Relaxed point defects in RbDyTe2 (R-3m)

Each is one defect in a periodic cell, named by the atoms that it adds and removes. Nearby atoms may have rearranged, and its site needn't be the most stable one. Unless it was free, the lattice is the bulk crystal's, which may come from another functional.

One Te vacancy (Dy12Rb12Te23, charge +2), relaxed in r2SCAN:
47
Lattice="-9.0182 2.6033 -8.4998 -2.2546 -9.1117 -8.4998 -11.2728 1.3017 8.4998" pbc="T T T"
Rb -11.27 -6.505 -16.989
Dy -11.259 -3.591 -12.939
Te -13.467 -2.629 -11.061
Te -6.819 -6.546 -11.044
Te -9.081 -2.628 -11.045
Rb -18.049 -5.18 -8.506
Rb -4.518 -5.228 -8.496
Rb -11.245 -1.267 -8.478
Rb -6.789 -1.294 -8.497
Rb -13.603 -5.157 -8.44
Rb -8.952 -5.167 -8.432
Te -9.004 -7.822 -5.952
Te -11.281 -3.886 -5.952
Te -13.671 -0.079 -6.04
Te -15.821 -3.91 -5.926
Te -6.735 -3.886 -5.926
Te -4.429 -7.851 -5.82
Te -20.36 -3.943 -5.838
Te -9.017 0.095 -5.821
Dy -11.563 1.136 -4.442
Dy -6.488 1.159 -4.437
Dy -11.251 -6.494 -4.268
Dy -6.763 -6.503 -4.253
Dy -9.016 -2.601 -4.255
Dy -15.724 -6.503 -4.222
Dy -13.57 -2.652 -4.228
Dy -18.055 -2.611 -4.214
Dy -4.505 -2.597 -4.195
Dy -15.847 1.294 -4.229
Te -9.014 -5.202 -2.568
Te -11.262 -1.257 -2.576
Te -6.76 -1.235 -2.559
Te -13.486 2.592 -2.578
Te -13.509 -5.209 -2.536
Te -15.803 -1.311 -2.539
Te -2.237 -1.289 -2.539
Te -18.033 2.622 -2.54
Rb -6.822 -3.936 -0.055
Rb -13.491 0.025 -0.099
Rb -11.26 -3.926 -0.007
Rb -4.468 0.009 0.022
Rb -9.016 -0.086 0.06
Te -13.52 -2.455 2.468
Te -15.654 1.241 2.468
Te -11.261 1.311 2.543
Te -9.044 -2.63 2.573
Dy -11.243 -1.251 4.277

One Dy vacancy (Dy11Rb12Te24, charge -3), relaxed in r2SCAN:
47
Lattice="-9.0182 2.6033 -8.4998 -2.2546 -9.1117 -8.4998 -11.2728 1.3017 8.4998" pbc="T T T"
Dy -11.273 -3.906 -12.755
Te -6.785 -6.505 -11.06
Te -13.495 -2.613 -11.056
Te -9.026 -2.637 -11.061
Te -11.279 -6.517 -11.041
Rb -18.071 -5.195 -8.586
Rb -4.567 -5.199 -8.501
Rb -6.782 -1.362 -8.503
Rb -15.698 -1.26 -8.484
Rb -11.254 -1.25 -8.507
Rb -13.486 -5.226 -8.421
Rb -9.065 -5.239 -8.435
Te -8.889 -7.869 -6.004
Te -20.286 -3.905 -5.972
Te -15.806 -3.908 -5.977
Te -11.26 -3.772 -6.005
Te -4.48 -7.818 -5.945
Te -6.754 -3.905 -5.948
Te -13.526 -0.004 -5.914
Te -9.005 0.028 -5.941
Dy -15.688 -6.511 -4.266
Dy -13.478 -2.692 -4.254
Dy -4.506 -2.608 -4.255
Dy -11.278 1.296 -4.264
Dy -6.757 1.298 -4.252
Dy -15.826 1.384 -4.253
Dy -6.855 -6.519 -4.242
Dy -9.069 -2.687 -4.243
Dy -18.034 -2.607 -4.246
Te -15.785 -1.306 -2.598
Te -6.75 -1.274 -2.558
Te -2.261 -1.312 -2.558
Te -13.656 -5.155 -2.506
Te -8.873 -5.131 -2.483
Te -11.26 -1.282 -2.53
Te -18.049 2.46 -2.503
Te -13.499 2.597 -2.524
Rb -13.479 -7.786 -0.074
Rb -11.277 -3.95 -0.082
Rb -13.604 -0.049 -0.021
Rb -4.45 -0.018 -0.006
Rb -9.008 0.036 0.074
Te -13.538 -2.64 2.542
Te -9.025 -2.628 2.525
Te -11.41 1.216 2.477
Te -15.814 1.302 2.547
Dy -11.221 -1.23 4.236

One interstitial Te atom (Dy12Rb12Te25, charge -2), relaxed in r2SCAN:
49
Lattice="-9.0182 2.6033 -8.4998 -2.2546 -9.1117 -8.4998 -11.2728 1.3017 8.4998" pbc="T T T"
Rb -11.247 -6.495 -16.95
Dy -11.301 -4.039 -12.507
Te -6.747 -6.524 -11.009
Te -9.02 -2.585 -11.009
Te -13.525 -2.538 -10.998
Te -11.454 -6.613 -10.821
Rb -18.067 -5.192 -8.467
Rb -9.039 -5.22 -8.476
Rb -4.537 -5.232 -8.515
Rb -11.261 -1.298 -8.455
Rb -6.798 -1.314 -8.517
Rb -13.61 -5.133 -8.445
Rb -15.72 -1.268 -8.423
Te -6.722 -3.88 -6
Te -4.515 -7.879 -5.895
Te -8.925 -7.769 -5.903
Te -15.82 -3.929 -5.942
Te -11.193 -3.843 -5.901
Te -13.553 -0.015 -5.906
Te -9.078 0.03 -5.895
Te -20.373 -3.951 -5.842
Dy -4.332 -2.5 -4.474
Dy -15.751 -6.654 -4.405
Dy -6.691 -6.426 -4.251
Dy -13.523 -2.666 -4.276
Dy -8.91 -2.581 -4.252
Dy -15.835 1.34 -4.277
Dy -18.153 -2.672 -4.24
Dy -11.289 1.291 -4.234
Dy -11.097 -6.405 -4.009
Dy -6.893 1.346 -4.007
Te -15.891 -1.363 -2.67
Te -11.198 -1.397 -2.606
Te -13.571 2.714 -2.604
Te -13.54 -5.197 -2.517
Te -6.705 -1.331 -2.5
Te -18.032 2.592 -2.513
Te -8.843 -5.104 -2.43
Te -2.229 -1.287 -2.411
Rb -13.584 -0.032 -0.751
Rb -11.277 -3.934 0.037
Rb -4.499 0.01 0.048
Rb -8.992 -0.113 0.053
Te -13.448 0.045 2.367
Te -13.587 -3.169 2.617
Te -9.056 -2.63 2.559
Te -16.303 1.535 2.613
Te -10.695 1.631 2.615
Dy -11.38 -1.201 4.094

One interstitial Te atom (Dy12Rb12Te25, charge -1, atomic moments summing to 0.7 μB), relaxed in r2SCAN:
49
Lattice="-9.0182 2.6033 -8.4998 -2.2546 -9.1117 -8.4998 -11.2728 1.3017 8.4998" pbc="T T T"
Rb -11.265 -6.505 -16.95
Dy -11.323 -4.009 -12.591
Te -6.782 -6.531 -11.031
Te -9.047 -2.606 -11.034
Te -13.524 -2.53 -11.022
Te -11.404 -6.583 -10.893
Rb -18.056 -5.217 -8.452
Rb -9.048 -5.224 -8.472
Rb -4.574 -5.249 -8.521
Rb -13.606 -5.127 -8.5
Rb -6.836 -1.343 -8.523
Rb -15.73 -1.276 -8.413
Rb -11.27 -1.326 -8.446
Te -6.726 -3.886 -5.953
Te -4.53 -7.868 -5.908
Te -8.957 -7.766 -5.885
Te -20.377 -3.956 -5.889
Te -15.814 -3.944 -5.946
Te -11.205 -3.872 -5.886
Te -13.554 -0.019 -5.91
Te -9.078 0.015 -5.908
Dy -4.355 -2.515 -4.375
Dy -15.751 -6.568 -4.29
Dy -18.159 -2.675 -4.273
Dy -13.531 -2.66 -4.273
Dy -15.83 1.326 -4.275
Dy -6.704 -6.452 -4.244
Dy -8.937 -2.58 -4.247
Dy -11.299 1.286 -4.234
Dy -6.88 1.312 -4.087
Dy -11.082 -6.398 -3.972
Te -15.923 -1.383 -2.687
Te -11.23 -1.376 -2.589
Te -13.568 2.673 -2.588
Te -13.535 -5.191 -2.491
Te -6.698 -1.334 -2.522
Te -18.028 2.587 -2.496
Te -8.851 -5.11 -2.417
Te -2.238 -1.29 -2.394
Rb -13.688 -0.098 -0.69
Rb -11.289 -3.921 0.045
Rb -8.984 -0.11 -0.001
Rb -4.527 0.015 0.056
Te -13.165 0.225 2.409
Te -13.628 -3.021 2.578
Te -9.069 -2.613 2.558
Te -16.205 1.419 2.579
Te -10.632 1.667 2.55
Dy -11.317 -1.24 4.201

One interstitial Rb atom (Dy12Rb13Te24, charge +1), relaxed in r2SCAN:
49
Lattice="-9.0182 2.6033 -8.4998 -2.2546 -9.1117 -8.4998 -11.2728 1.3017 8.4998" pbc="T T T"
Dy -11.291 -3.952 -12.748
Te -6.794 -6.521 -11.096
Te -13.531 -2.613 -11.056
Te -9.046 -2.628 -11.099
Te -11.303 -6.53 -11.032
Rb -4.521 -5.754 -8.608
Rb -7.256 -1.035 -8.61
Rb -18.05 -5.196 -8.504
Rb -13.501 -5.151 -8.493
Rb -9.01 -5.205 -8.521
Rb -11.335 -1.309 -8.506
Te -8.99 -7.785 -5.991
Te -20.326 -3.929 -5.976
Te -15.781 -3.926 -5.974
Te -11.24 -3.899 -5.986
Te -13.534 -0.002 -5.968
Te -4.532 -7.872 -5.905
Te -6.784 -3.916 -5.93
Te -9.083 0.021 -5.904
Dy -15.755 -6.489 -4.259
Dy -11.201 -6.472 -4.268
Dy -18.072 -2.627 -4.315
Dy -13.504 -2.616 -4.31
Dy -9.028 -2.609 -4.251
Dy -15.785 1.328 -4.31
Dy -6.776 -6.512 -4.247
Dy -11.317 1.277 -4.221
Dy -6.809 1.309 -4.245
Dy -4.495 -2.591 -4.136
Te -15.795 -1.311 -2.729
Te -13.477 -5.203 -2.594
Te -11.259 -1.342 -2.563
Te -6.78 -1.302 -2.556
Te -18.006 2.643 -2.587
Te -13.558 2.632 -2.564
Te -8.996 -5.191 -2.542
Te -2.219 -1.284 -2.536
Rb -13.02 0.288 -0.08
Rb -13.507 -7.799 -0.001
Rb -11.264 -3.921 -0.006
Rb -6.776 -3.91 0.002
Rb -8.952 -0.006 -0.002
Rb -4.545 -0.047 -0.007
Rb -15.766 -1.282 0.551
Te -9.035 -2.598 2.524
Te -13.494 -2.629 2.585
Te -15.788 1.347 2.584
Te -11.204 1.343 2.599
Dy -11.239 -1.288 4.241

One interstitial Dy atom (Dy13Rb12Te24, charge +3), relaxed in r2SCAN:
49
Lattice="-9.0182 2.6033 -8.4998 -2.2546 -9.1117 -8.4998 -11.2728 1.3017 8.4998" pbc="T T T"
Dy -11.331 -4.015 -12.785
Te -6.825 -6.632 -11.172
Te -9.153 -2.597 -11.171
Te -11.318 -6.534 -11.054
Te -13.534 -2.627 -11.107
Rb -4.559 -5.846 -8.719
Rb -7.341 -1.023 -8.718
Rb -9.033 -5.217 -8.576
Rb -22.507 -5.19 -8.495
Rb -18.009 -5.137 -8.528
Rb -13.52 -5.118 -8.476
Rb -15.802 -1.313 -8.491
Rb -11.402 -1.282 -8.501
Te -6.665 -3.848 -6.109
Te -4.537 -7.899 -5.954
Te -8.975 -7.823 -5.983
Te -20.302 -3.912 -5.969
Te -11.263 -3.864 -5.981
Te -9.106 0.021 -5.958
Te -15.788 -3.854 -5.861
Te -13.616 -0.049 -5.845
Dy -6.753 -6.556 -4.293
Dy -15.674 -6.466 -4.268
Dy -11.172 -6.453 -4.311
Dy -9.054 -2.569 -4.294
Dy -6.889 1.305 -4.285
Dy -18.128 -2.658 -4.217
Dy -13.475 -2.632 -4.204
Dy -11.327 1.267 -4.246
Dy -15.785 1.362 -4.202
Dy -4.476 -2.579 -3.994
Te -13.435 -5.24 -2.592
Te -8.935 -5.157 -2.643
Te -11.205 -1.342 -2.569
Te -6.794 -1.295 -2.602
Te -2.193 -1.266 -2.562
Te -18.023 2.702 -2.585
Te -13.528 2.68 -2.572
Te -15.79 -1.306 -2.137
Rb -12.966 0.324 -0.171
Rb -11.197 -3.913 -0.029
Rb -4.557 -0.124 0
Rb -8.935 -0.041 0.02
Dy -15.766 -1.292 0.936
Te -13.602 -2.551 2.415
Te -15.775 1.214 2.412
Te -8.978 -2.638 2.639
Te -11.192 1.351 2.559
Dy -11.18 -1.228 4.232

One interstitial Dy atom (Dy13Rb12Te24, charge +2, atomic moments summing to 0.7 μB), relaxed in r2SCAN:
49
Lattice="-9.0182 2.6033 -8.4998 -2.2546 -9.1117 -8.4998 -11.2728 1.3017 8.4998" pbc="T T T"
Dy -11.337 -3.989 -12.78
Te -6.823 -6.615 -11.157
Te -9.135 -2.606 -11.154
Te -11.315 -6.531 -11.057
Te -13.535 -2.634 -11.092
Rb -4.555 -5.813 -8.71
Rb -7.308 -1.032 -8.712
Rb -9.036 -5.217 -8.559
Rb -22.508 -5.185 -8.498
Rb -18.017 -5.136 -8.521
Rb -13.521 -5.122 -8.476
Rb -11.406 -1.277 -8.513
Te -6.74 -3.885 -6.113
Te -4.536 -7.894 -5.963
Te -8.974 -7.837 -5.973
Te -20.304 -3.911 -5.958
Te -11.273 -3.856 -5.974
Te -9.102 0.021 -5.963
Te -15.785 -3.86 -5.867
Te -13.605 -0.045 -5.847
Dy -15.696 -6.493 -4.269
Dy -11.175 -6.454 -4.316
Dy -6.742 -6.524 -4.298
Dy -9.017 -2.578 -4.301
Dy -6.873 1.289 -4.277
Dy -18.106 -2.647 -4.211
Dy -13.49 -2.627 -4.194
Dy -15.788 1.344 -4.192
Dy -11.322 1.274 -4.245
Dy -4.487 -2.603 -4.136
Te -13.443 -5.246 -2.593
Te -8.948 -5.166 -2.633
Te -11.2 -1.339 -2.576
Te -6.79 -1.295 -2.595
Te -2.203 -1.269 -2.556
Te -18.029 2.698 -2.594
Te -13.526 2.685 -2.575
Te -15.788 -1.308 -2.143
Rb -12.996 0.307 -0.174
Rb -11.203 -3.917 -0.017
Rb -6.772 -3.911 -0.004
Rb -4.552 -0.13 -0.013
Rb -8.94 -0.039 0.022
Dy -15.762 -1.283 1.033
Te -13.517 -2.584 2.408
Te -15.768 1.303 2.402
Te -8.979 -2.631 2.638
Te -11.198 1.345 2.552
Dy -11.226 -1.24 4.227

Te in place of one Rb atom (Dy12Rb11Te25, charge +1), relaxed in r2SCAN:
48
Lattice="-9.0182 2.6033 -8.4998 -2.2546 -9.1117 -8.4998 -11.2728 1.3017 8.4998" pbc="T T T"
Dy -11.261 -3.857 -12.706
Te -6.841 -6.464 -11.167
Te -11.278 -6.54 -11.079
Te -13.524 -2.622 -11.076
Te -8.999 -2.601 -11.091
Rb -18.059 -5.297 -8.581
Rb -13.535 -5.209 -8.531
Rb -9.035 -5.192 -8.545
Rb -15.755 -1.371 -8.485
Rb -11.224 -1.221 -8.538
Te -2.254 -7.992 -7.666
Te -8.951 -7.783 -6.017
Te -15.839 -3.931 -5.959
Te -11.297 -3.922 -5.971
Te -6.76 -3.904 -5.988
Te -13.513 -0.05 -5.952
Te -4.469 -8.02 -5.929
Te -20.316 -4.113 -5.925
Te -9.033 -0.067 -5.909
Dy -15.813 -6.557 -4.282
Dy -11.298 -6.55 -4.308
Dy -13.543 -2.662 -4.279
Dy -9.032 -2.662 -4.278
Dy -4.461 -2.612 -4.269
Dy -15.764 1.347 -4.321
Dy -6.874 -6.38 -4.214
Dy -17.908 -2.47 -4.195
Dy -11.249 1.078 -4.167
Dy -6.809 1.076 -4.168
Te -13.46 2.646 -2.669
Te -13.542 -5.285 -2.607
Te -2.228 -1.298 -2.585
Te -18.024 2.605 -2.628
Te -9.06 -5.228 -2.537
Te -11.287 -1.436 -2.506
Te -6.76 -1.434 -2.511
Te -15.747 -1.242 -2.543
Rb -15.818 -3.896 -0.057
Rb -4.45 -0.03 -0.081
Rb -11.276 -3.955 0.023
Rb -13.529 0.026 -0.016
Rb -8.995 -0.007 -0.015
Rb -18.121 0.119 -0.037
Te -13.525 -2.639 2.538
Te -9.011 -2.612 2.51
Te -15.816 1.257 2.526
Te -11.286 1.296 2.491
Dy -11.268 -1.269 4.224

Te in place of one Rb atom (Dy12Rb11Te25, charge +3), relaxed in r2SCAN:
48
Lattice="-9.0182 2.6033 -8.4998 -2.2546 -9.1117 -8.4998 -11.2728 1.3017 8.4998" pbc="T T T"
Dy -11.255 -3.909 -12.836
Te -13.55 -2.676 -11.158
Te -11.268 -6.504 -11.143
Te -6.835 -6.455 -11.132
Te -9.004 -2.689 -11.13
Rb -17.906 -5.241 -8.473
Rb -13.508 -5.244 -8.501
Rb -9.095 -5.242 -8.517
Rb -4.553 -5.139 -8.499
Rb -11.307 -1.429 -8.531
Rb -6.738 -1.351 -8.499
Rb -15.779 -1.308 -8.501
Te -4.287 -7.957 -6.286
Te -20.488 -4.034 -6.281
Te -9.033 0.188 -6.223
Te -6.827 -3.941 -5.994
Te -13.529 0.02 -5.983
Te -9.076 -7.841 -5.882
Te -11.35 -3.946 -5.859
Te -15.704 -3.923 -5.845
Dy -9.054 -2.684 -4.253
Dy -4.655 -2.688 -4.306
Dy -13.501 -2.455 -4.28
Dy -15.682 1.283 -4.259
Dy -11.217 1.316 -4.317
Dy -6.768 1.295 -4.329
Dy -15.795 -6.525 -4.17
Dy -11.308 -6.545 -4.185
Dy -6.892 -6.468 -4.23
Dy -17.899 -2.525 -4.2
Te -11.223 -1.27 -2.613
Te -6.83 -1.296 -2.633
Te -13.459 2.639 -2.64
Te -9.029 -5.192 -2.529
Te -15.726 -1.265 -2.51
Te -18.211 2.717 -2.263
Te -13.512 -5.486 -2.2
Te -2.056 -1.192 -2.228
Te -13.537 -7.791 -0.025
Rb -11.235 -3.779 0.04
Rb -13.46 0.045 0.013
Rb -9.038 0.035 -0.002
Rb -4.637 0.038 -0.04
Te -13.542 -2.519 2.627
Te -8.991 -2.541 2.637
Te -15.716 1.244 2.628
Te -11.278 1.301 2.645
Dy -11.275 -1.304 4.323

Te in place of one Rb atom (Dy12Rb11Te25, charge -1), relaxed in r2SCAN:
48
Lattice="-9.0182 2.6033 -8.4998 -2.2546 -9.1117 -8.4998 -11.2728 1.3017 8.4998" pbc="T T T"
Dy -11.345 -3.927 -12.71
Te -6.774 -6.56 -11.07
Te -9.031 -2.638 -11.057
Te -11.308 -6.536 -10.977
Te -13.549 -2.593 -11.005
Rb -18.328 -5.165 -8.518
Rb -13.578 -5.216 -8.489
Rb -8.988 -5.225 -8.501
Rb -15.786 -1.364 -8.479
Rb -11.204 -1.204 -8.503
Rb -6.883 -1.197 -8.522
Te -8.962 -7.869 -5.994
Te -15.821 -3.962 -5.952
Te -11.288 -3.92 -5.973
Te -6.759 -3.927 -5.969
Te -13.528 -0.039 -5.948
Te -9.062 0.011 -5.883
Te -4.568 -7.845 -5.825
Te -20.394 -3.986 -5.825
Dy -15.856 -6.613 -4.331
Dy -11.235 -6.591 -4.328
Dy -13.544 -2.624 -4.263
Dy -9.023 -2.614 -4.273
Dy -4.506 -2.632 -4.257
Dy -6.784 -6.521 -4.219
Dy -18.045 -2.642 -4.23
Dy -6.83 1.215 -4.182
Dy -15.776 1.259 -4.236
Dy -11.311 1.309 -4.205
Te -13.545 -5.363 -2.704
Te -18.045 2.544 -2.684
Te -9.053 -5.208 -2.586
Te -11.314 -1.313 -2.569
Te -2.241 -1.327 -2.615
Te -15.8 -1.37 -2.526
Te -6.761 -1.367 -2.503
Te -13.599 2.591 -2.489
Te -12.795 -6.482 -0.032
Rb -15.645 -4.128 0.003
Rb -11.119 -3.631 0.011
Rb -13.611 -0.038 -0.001
Rb -8.993 -0.04 0.004
Rb -4.315 -0.037 0
Te -11.295 1.242 2.472
Te -15.875 1.262 2.526
Te -8.981 -2.664 2.571
Te -13.549 -2.65 2.558
Dy -11.285 -1.335 4.219

Te in place of one Rb atom (Dy12Rb11Te25, charge -3), relaxed in r2SCAN:
48
Lattice="-9.0182 2.6033 -8.4998 -2.2546 -9.1117 -8.4998 -11.2728 1.3017 8.4998" pbc="T T T"
Te -13.472 -5.221 -14.141
Dy -11.281 -3.901 -12.624
Te -6.714 -6.532 -11.077
Te -13.486 -2.493 -10.966
Te -8.985 -2.544 -11.038
Te -11.232 -6.531 -10.914
Rb -4.384 -5.555 -8.508
Rb -18.279 -5.213 -8.503
Rb -8.942 -5.167 -8.521
Rb -13.528 -5.138 -8.53
Rb -15.76 -1.304 -8.509
Rb -6.883 -1.106 -8.497
Rb -11.126 -0.913 -8.517
Te -8.96 -7.805 -5.97
Te -15.827 -3.894 -6.031
Te -6.711 -3.939 -5.982
Te -11.219 -3.833 -6.044
Te -13.527 0.025 -5.909
Te -20.347 -3.941 -5.836
Te -8.998 -0.04 -5.757
Dy -15.748 -6.524 -4.354
Dy -11.262 -6.493 -4.356
Dy -18.075 -2.638 -4.257
Dy -13.527 -2.605 -4.306
Dy -4.44 -2.603 -4.307
Dy -6.718 -6.51 -4.194
Dy -8.977 -2.635 -4.229
Dy -15.82 1.294 -4.241
Dy -6.771 1.292 -4.2
Dy -11.268 1.286 -4.135
Te -13.486 -5.194 -2.766
Te -2.166 -1.299 -2.843
Te -18.092 2.632 -2.689
Te -9.023 -5.222 -2.531
Te -11.289 -1.385 -2.485
Te -15.81 -1.34 -2.546
Te -6.701 -1.349 -2.541
Te -13.606 2.584 -2.466
Rb -11.429 -4.183 -0.01
Rb -13.579 -0.071 0.002
Rb -8.966 -0.078 -0.012
Rb -4.484 -0.011 -0.014
Te -1.074 0.037 0.026
Te -11.239 1.307 2.383
Te -13.536 -2.711 2.482
Te -9.013 -2.678 2.472
Te -15.824 1.32 2.506
Dy -11.28 -1.31 4.101

Te in place of one Rb atom (Dy12Rb11Te25, charge +2, atomic moments summing to 0.6 μB), loosely relaxed in r2SCAN:
48
Lattice="-9.0182 2.6033 -8.4998 -2.2546 -9.1117 -8.4998 -11.2728 1.3017 8.4998" pbc="T T T"
Dy -11.31 -3.896 -12.78
Te -6.824 -6.471 -11.169
Te -8.978 -2.685 -11.155
Te -11.253 -6.492 -11.078
Te -13.528 -2.61 -11.065
Rb -18.042 -5.211 -8.478
Rb -13.513 -5.227 -8.492
Rb -9.037 -5.186 -8.5
Rb -4.518 -5.225 -8.467
Rb -11.236 -1.378 -8.51
Rb -15.759 -1.325 -8.508
Rb -6.823 -1.231 -8.493
Te -20.735 -4.09 -6.35
Te -8.975 -7.822 -5.98
Te -6.798 -3.889 -5.956
Te -9.098 -0.01 -5.978
Te -13.499 0.07 -6.005
Te -4.538 -7.846 -5.934
Te -11.352 -3.953 -5.826
Te -15.693 -3.928 -5.845
Dy -11.175 -6.616 -4.268
Dy -4.603 -2.646 -4.264
Dy -13.493 -2.36 -4.343
Dy -15.738 1.338 -4.264
Dy -6.843 1.257 -4.317
Dy -15.82 -6.576 -4.24
Dy -6.807 -6.467 -4.223
Dy -9.044 -2.598 -4.229
Dy -17.845 -2.514 -4.173
Dy -11.25 1.308 -4.209
Te -6.776 -1.287 -2.557
Te -17.985 2.555 -2.567
Te -13.512 2.636 -2.563
Te -9.026 -5.204 -2.536
Te -15.708 -1.272 -2.504
Te -11.292 -1.304 -2.524
Te -2.055 -1.263 -2.391
Te -13.459 -5.598 -2.23
Te -13.715 -7.547 -0.176
Rb -4.464 0.056 -0.064
Rb -11.247 -3.835 0.042
Rb -13.504 0.046 0.045
Rb -9.013 0.013 0.002
Te -8.957 -2.634 2.537
Te -13.549 -2.547 2.608
Te -15.776 1.266 2.589
Te -11.257 1.303 2.595
Dy -11.195 -1.338 4.222

Te in place of one Rb atom (Dy12Rb11Te25, charge -2, atomic moments summing to 0.6 μB), relaxed in r2SCAN:
48
Lattice="-9.0182 2.6033 -8.4998 -2.2546 -9.1117 -8.4998 -11.2728 1.3017 8.4998" pbc="T T T"
Te -13.531 -5.237 -14.179
Dy -11.267 -3.92 -12.657
Te -6.705 -6.536 -11.064
Te -9.002 -2.551 -11.045
Te -13.495 -2.526 -10.992
Te -11.251 -6.526 -10.933
Rb -4.362 -5.582 -8.513
Rb -18.303 -5.211 -8.503
Rb -8.96 -5.186 -8.516
Rb -13.525 -5.143 -8.504
Rb -15.76 -1.292 -8.501
Rb -6.908 -1.095 -8.505
Rb -11.109 -0.897 -8.497
Te -8.951 -7.816 -5.981
Te -15.833 -3.879 -6.024
Te -6.766 -3.934 -5.974
Te -11.222 -3.821 -6.033
Te -13.513 0.036 -5.933
Te -20.318 -3.939 -5.816
Te -9.011 -0.013 -5.74
Dy -15.766 -6.505 -4.363
Dy -11.261 -6.487 -4.369
Dy -13.532 -2.596 -4.311
Dy -4.507 -2.619 -4.323
Dy -15.812 1.286 -4.255
Dy -6.76 -6.498 -4.18
Dy -18.055 -2.626 -4.239
Dy -8.994 -2.615 -4.221
Dy -6.761 1.288 -4.187
Dy -11.282 1.269 -4.124
Te -13.499 -5.199 -2.786
Te -2.23 -1.301 -2.829
Te -18.076 2.635 -2.714
Te -9.046 -5.22 -2.538
Te -11.297 -1.391 -2.492
Te -15.797 -1.333 -2.542
Te -6.698 -1.34 -2.524
Te -13.61 2.592 -2.472
Rb -11.455 -4.204 -0.013
Rb -13.575 -0.074 -0.007
Rb -8.96 -0.074 -0.011
Rb -4.339 -0.007 -0.012
Te -0.843 0.034 0.002
Te -11.246 1.3 2.411
Te -13.546 -2.701 2.509
Te -9.019 -2.668 2.485
Te -15.838 1.31 2.504
Dy -11.269 -1.314 4.126

Te in place of one Dy atom (Dy11Rb12Te25, charge -1), relaxed in r2SCAN:
48
Lattice="-9.0182 2.6033 -8.4998 -2.2546 -9.1117 -8.4998 -11.2728 1.3017 8.4998" pbc="T T T"
Dy -11.25 -3.907 -12.752
Te -13.527 -2.614 -11.077
Te -11.281 -6.507 -11.046
Te -6.885 -6.48 -11.027
Te -9.01 -2.583 -11.037
Rb -18.018 -5.226 -8.528
Rb -13.542 -5.189 -8.48
Rb -11.251 -1.363 -8.516
Rb -9.091 -5.246 -8.405
Rb -4.757 -5.09 -8.369
Te -8.544 -8.048 -6.234
Te -4.38 -7.844 -5.972
Te -20.276 -3.913 -5.963
Te -13.456 -0.126 -5.952
Te -9.022 -0.023 -5.962
Te -15.813 -3.885 -5.925
Te -6.811 -3.856 -5.905
Te -11.338 -3.922 -5.844
Dy -6.72 -6.597 -4.368
Dy -15.692 1.331 -4.401
Te -11.278 -6.504 -4.278
Dy -4.504 -2.601 -4.254
Dy -11.255 1.273 -4.262
Dy -6.777 1.302 -4.254
Dy -18.054 -2.58 -4.241
Dy -9.051 -2.612 -4.209
Dy -15.827 -6.426 -4.136
Dy -13.615 -2.63 -4.099
Te -17.972 2.625 -2.672
Te -9.006 -5.293 -2.646
Te -2.197 -1.353 -2.596
Te -15.851 -1.181 -2.553
Te -13.491 2.58 -2.572
Te -11.255 -1.282 -2.494
Te -6.764 -1.31 -2.548
Te -13.99 -4.978 -2.274
Rb -13.45 -7.778 -0.097
Rb -11.319 -3.969 -0.077
Rb -4.253 -0.126 -0.134
Rb -6.775 -3.911 -0.023
Rb -13.519 0.001 0.016
Rb -18.053 0.063 0.008
Rb -8.962 0.062 0.075
Te -13.524 -2.599 2.539
Te -9.028 -2.626 2.492
Te -15.779 1.311 2.561
Te -11.289 1.384 2.632
Dy -11.234 -1.299 4.207

Te in place of one Dy atom (Dy11Rb12Te25, charge -3), relaxed in r2SCAN:
48
Lattice="-9.0182 2.6033 -8.4998 -2.2546 -9.1117 -8.4998 -11.2728 1.3017 8.4998" pbc="T T T"
Dy -11.21 -3.853 -12.728
Te -9 -2.525 -11.073
Te -11.278 -6.481 -11.02
Te -6.905 -6.425 -10.954
Te -13.411 -2.57 -10.99
Rb -17.986 -5.189 -8.509
Rb -15.659 -1.275 -8.457
Rb -11.193 -1.18 -8.497
Rb -13.41 -5.238 -8.354
Rb -4.551 -5.193 -8.441
Rb -6.803 -1.459 -8.416
Rb -9.142 -5.247 -8.338
Te -8.617 -7.906 -5.962
Te -20.283 -3.901 -5.961
Te -11.225 -3.646 -5.987
Te -4.437 -7.788 -5.902
Te -15.819 -3.867 -5.923
Te -6.707 -3.915 -5.867
Te -13.51 0.014 -5.886
Te -8.998 0.041 -5.901
Te -11.675 -7.558 -5.693
Dy -13.486 -2.672 -4.251
Dy -9.032 -2.668 -4.208
Dy -4.411 -2.582 -4.242
Dy -18.1 -2.549 -4.249
Dy -11.262 1.323 -4.234
Dy -6.785 1.31 -4.218
Dy -15.807 1.366 -4.195
Dy -6.73 -6.471 -4.097
Dy -15.882 -6.345 -4.061
Te -15.835 -1.35 -2.625
Te -6.674 -1.287 -2.556
Te -2.171 -1.253 -2.551
Te -13.657 -5.137 -2.477
Te -11.27 -1.29 -2.526
Te -13.454 2.593 -2.464
Te -8.856 -5.127 -2.447
Te -17.927 2.364 -2.29
Rb -13.773 -0.201 -0.224
Rb -11.263 -3.951 -0.054
Rb -8.944 -0.122 -0.126
Rb -13.435 -7.783 -0.032
Rb -4.352 -0.041 -0.015
Te -12.182 1.257 2.308
Te -8.984 -2.623 2.509
Te -13.457 -2.591 2.56
Te -15.881 1.318 2.592
Dy -11.013 -0.93 4.117
